Relaxed structures: Pa-3 RuTe2(100) on P63mc BeO(11-20)

1 cell of RuTe2(100) on 2 of BeO(11-20), with [001] along [1-101]; the film is strained by +2.6% and −3.8% in the plane and +0.5% along its normal. The learned potential PET-MAD placed the film on the substrate, for up to three pairs of terminations. DFT then relaxed up to 6 Å on each side of the interface, with the rest of the substrate held and the rest of the film rigid, and the same atoms of each slab alone.

The strained slab of Pa-3 RuTe2(100) alone (14 Ru and 28 Te atoms), relaxed in r2SCAN+rVV10:
42
Lattice="4.3662 4.657 0 -4.3662 4.657 0 0 0 34.56" pbc="T T F"
Te -3.139 3.614 6.829
Te 0.074 4.824 6.768
Ru -2.144 5.853 7.758
Ru 2.166 5.94 7.76
Te 0.028 2.436 8.403
Te 3.264 3.596 8.387
Te -2.165 4.755 10.02
Te 1.082 5.934 10.029
Ru 0.041 3.606 10.824
Ru 0.034 8.252 10.831
Te -1.014 1.261 11.654
Te 2.223 2.422 11.669
Te -3.201 3.59 13.236
Te 0.044 4.751 13.225
Ru -2.144 5.92 14.055
Ru 2.224 5.923 14.054
Te 0.037 2.437 14.887
Te 3.284 3.594 14.874
Te -2.147 4.765 16.448
Te 1.103 5.923 16.463
Ru 0.042 3.594 17.278
Ru 0.043 8.25 17.28
Te -1.015 1.263 18.098
Te 2.228 2.421 18.111
Te -3.201 3.59 19.684
Te 0.044 4.751 19.673
Ru -2.144 5.92 20.503
Ru 2.224 5.923 20.502
Te 0.037 2.437 21.335
Te 3.284 3.594 21.322
Te -2.147 4.765 22.896
Te 1.103 5.923 22.911
Ru 0.045 3.583 23.73
Ru 0.044 8.251 23.723
Te -0.981 1.262 24.52
Te 2.24 2.45 24.531
Te -3.174 3.606 26.196
Te 0.064 4.759 26.197
Ru 2.316 5.911 26.792
Ru -2.143 6.019 26.798
Te 0.031 2.386 27.823
Te 3.25 3.6 27.757
